Hexagonal In5AgTe3 from first principles

In5AgTe3 was modelled from K5AgSe3 (P-62m; itself a randomly generated crystal) by replacing Se by Te, then replacing K by Na, then replacing Na by In.

The geometry is from r2SCAN (our DFT code, 500 eV cutoff) under symmetry constraints. Values from PBEsol (GPAW) and the machine-learned potential PET-OMAD-S follow a separate relaxation.

Computing times, on virtual CPUs of a shared Intel Xeon (Granite Rapids) server
Method | k-points | One run
r2SCAN (our DFT code) | 4×4×7 | 2.5 min on 1 CPU
r2SCAN (VASP) | 4×4×7 | not given
PBEsol (GPAW) | 4×4×7 | not given
LAK (VASP) | 4×4×7 | not given
PET-OMAD-S | n/a | under 1 s on 1 CPU
One run is the wall time to compute the 9-atom cell from scratch, at fixed geometry with those k-points, plus any analysis of its bands, orbitals and charges, which differs between methods.

The cell's proportions changed by 38% as it relaxed. A machine-learned potential finds that this structure, once disturbed, distorts and gains at least 81 meV per atom. The density of states is a broadened average over interpolated bands, and can be 20% or more from the value at the Fermi level itself.

The crystal is hexagonal (P-62m). Its primitive cell in JSON:
{"lattice_angstrom": [[9.3477, 0.0, 0.0], [-4.6739, 8.0954, 0.0], [0.0, 0.0, 3.5877]], "species": ["In", "In", "In", "In", "In", "Te", "Te", "Te", "Ag"], "fractional": [[0.3134, 0.0, 0.5], [0.6667, 0.3333, 0.0], [0.6866, 0.6866, 0.5], [0.0, 0.3134, 0.5], [0.3333, 0.6667, 0.0], [0.0, 0.7063, 0.0], [0.2937, 0.2937, 0.0], [0.7063, 0.0, 0.0], [0.0, 0.0, 0.0]]}

Method | Formation energy (eV/atom) | Volume per atom (Å³) | Density of states at E_F (states/eV per atom)
r2SCAN | −0.027 | 30.17 | 0.34
PBEsol | −0.001 | 27.37 | 0.36
PET-OMAD-S | −0.020 | 27.04 | n/a

It has no band gap in r2SCAN, and the states at the Fermi level are mainly In p and Te p.

At 0 K, PET-OMAD-S finds a vibration that is very soft or unstable.